Relaxed structures: Fm-3m Pd(100) on P-3m1 La2O3(0001)

5 cells of Pd(100) on 3 of La2O3(0001), with [001] along [11-20]; the film is strained by +4.6% and +0.7% in the plane and −4.0% along its normal. The learned potential PET-MAD placed the film on the substrate, for up to three pairs of terminations. DFT then relaxed up to 6 Å on each side of the interface, with the rest of the substrate held and the rest of the film rigid, and the same atoms of each slab alone.

The interface (La18O27Pd30), relaxed in r2SCAN+rVV10:
75
Lattice="3.9241 0 0 -1.9621 10.1951 0 0 0 40.96" pbc="T T F"
O -0.001 2.262 6.531
O 1.961 5.66 6.531
O -0.001 9.059 6.531
La 1.959 1.127 7.159
La -0.003 4.525 7.159
La 1.959 7.924 7.159
O 0.003 0.007 8.694
O 1.965 3.405 8.694
O 0.003 6.803 8.694
La -0.003 2.263 10.188
La 1.959 5.662 10.188
La -0.003 9.06 10.188
O 1.964 1.134 10.862
O 0.002 4.532 10.862
O 1.964 7.931 10.862
O 0 2.266 12.628
O 1.962 5.664 12.628
O 0 9.062 12.628
La 1.962 1.133 13.286
La 0 4.531 13.286
La 1.962 7.929 13.286
O 0 0 14.776
O 1.962 3.398 14.776
O 0 6.797 14.776
La 0 2.266 16.267
La 1.962 5.664 16.267
La 0 9.062 16.267
O 1.962 1.133 16.925
O 0 4.531 16.925
O 1.962 7.929 16.925
O 0 2.272 18.673
O 1.963 5.666 18.67
O 0 9.051 18.857
La 0 4.545 19.34
La 1.962 1.167 19.365
La 1.962 7.859 19.458
O 0.001 6.511 20.775
O 0.001 0.38 20.975
O 1.963 3.423 20.957
O 1.963 8.045 22.231
La 1.961 5.734 22.346
La -0.002 2.353 22.368
La 0 9.231 22.422
O 0.001 4.615 23.105
O 1.962 1.268 23.216
Pd 1.957 2.133 25.125
Pd -0.003 4.258 25.119
Pd 0.001 0.041 25.195
Pd -0.003 8.238 25.241
Pd 1.955 6.271 25.296
Pd -0.004 2.168 27.032
Pd 1.957 4.132 27.031
Pd 1.958 0.113 27.07
Pd -0.002 6.2 27.122
Pd 1.96 8.277 27.125
Pd -0.005 0.124 28.922
Pd 1.958 2.146 28.913
Pd -0.005 4.163 28.922
Pd 1.958 6.203 28.932
Pd -0.004 8.268 28.94
Pd 1.958 0.105 30.765
Pd -0.004 2.144 30.765
Pd 1.958 4.183 30.765
Pd -0.004 6.222 30.765
Pd 1.958 8.261 30.765
Pd -0.003 0.105 32.614
Pd 1.958 2.144 32.614
Pd -0.004 4.183 32.614
Pd 1.958 6.222 32.614
Pd -0.003 8.261 32.614
Pd 1.959 0.105 34.453
Pd -0.003 2.143 34.453
Pd 1.959 4.183 34.453
Pd -0.003 6.222 34.453
Pd 1.959 8.261 34.453

The strained slab of Fm-3m Pd(100) alone (Pd30), relaxed in r2SCAN+rVV10:
30
Lattice="3.9241 0 0 -1.9621 10.1951 0 0 0 22.4" pbc="T T F"
Pd -0.001 0.131 6.596
Pd 1.96 2.169 6.596
Pd -0.002 4.21 6.596
Pd 1.959 6.249 6.596
Pd -0.002 8.288 6.596
Pd 1.96 0.131 8.44
Pd -0.002 2.171 8.439
Pd 1.96 4.209 8.439
Pd -0.003 6.249 8.44
Pd 1.96 8.287 8.44
Pd -0.003 0.131 10.28
Pd 1.959 2.17 10.28
Pd -0.003 4.209 10.28
Pd 1.959 6.247 10.28
Pd -0.003 8.287 10.281
Pd 1.96 0.13 12.127
Pd -0.003 2.169 12.127
Pd 1.96 4.208 12.127
Pd -0.002 6.247 12.127
Pd 1.96 8.286 12.127
Pd -0.002 0.13 13.976
Pd 1.96 2.169 13.976
Pd -0.002 4.208 13.976
Pd 1.96 6.247 13.976
Pd -0.002 8.286 13.976
Pd 1.96 0.129 15.815
Pd -0.002 2.168 15.815
Pd 1.96 4.207 15.815
Pd -0.002 6.246 15.815
Pd 1.961 8.285 15.815
